Relaxed structures: Nb6RhNi

One point defect at a time was put into Nb6RhNi: Nb-on-Ni antisite; Ni-on-Rh antisite. The perfect cell has 32 atoms. Its lattice was held, and the atoms relaxed.

Nb6RhNi (Pm-3), relaxed in PBEsol (VASP):
{"group": "Pm-3", "cell": {"a": 5.068}, "sites": [["Nb", "6g", 0, 0.2494, 0.5], ["Ni", "1a", 0, 0, 0], ["Rh", "1b", 0.5, 0.5, 0.5]]}

A neutral Nb-on-Ni antisite in Nb6RhNi (Pm-3), 32-atom cell, relaxed in r2SCAN (VASP):
{"group": "Im-3", "cell": {"a": 10.215}, "sites": [["Nb", "2a", 0, 0, 0], ["Nb", "24g", 0, 0.1256, 0.2538], ["Nb", "24g", 0, 0.3761, 0.2507], ["Ni", "6b", 0, 0, 0.5], ["Rh", "8c", 0.25, 0.25, 0.25]]}

A neutral Nb-on-Ni antisite in Nb6RhNi (Pm-3), 32-atom cell, relaxed in PBEsol (VASP):
{"group": "Im-3", "cell": {"a": 10.135}, "sites": [["Nb", "2a", 0, 0, 0], ["Nb", "24g", 0, 0.1254, 0.2542], ["Nb", "24g", 0, 0.3758, 0.2506], ["Ni", "6b", 0, 0, 0.5], ["Rh", "8c", 0.25, 0.25, 0.25]]}

A neutral Ni-on-Rh antisite in Nb6RhNi (Pm-3), 32-atom cell, relaxed in r2SCAN (VASP):
{"group": "Im-3", "cell": {"a": 10.215}, "sites": [["Nb", "24g", 0, 0.2477, 0.1253], ["Nb", "24g", 0, 0.2502, 0.3748], ["Ni", "2a", 0, 0, 0], ["Ni", "8c", 0.25, 0.25, 0.25], ["Rh", "6b", 0, 0, 0.5]]}

A neutral Ni-on-Rh antisite in Nb6RhNi (Pm-3), 32-atom cell, relaxed in PBEsol (VASP):
{"group": "Im-3", "cell": {"a": 10.135}, "sites": [["Nb", "24g", 0, 0.2478, 0.1252], ["Nb", "24g", 0, 0.2503, 0.3748], ["Ni", "2a", 0, 0, 0], ["Ni", "8c", 0.25, 0.25, 0.25], ["Rh", "6b", 0, 0, 0.5]]}
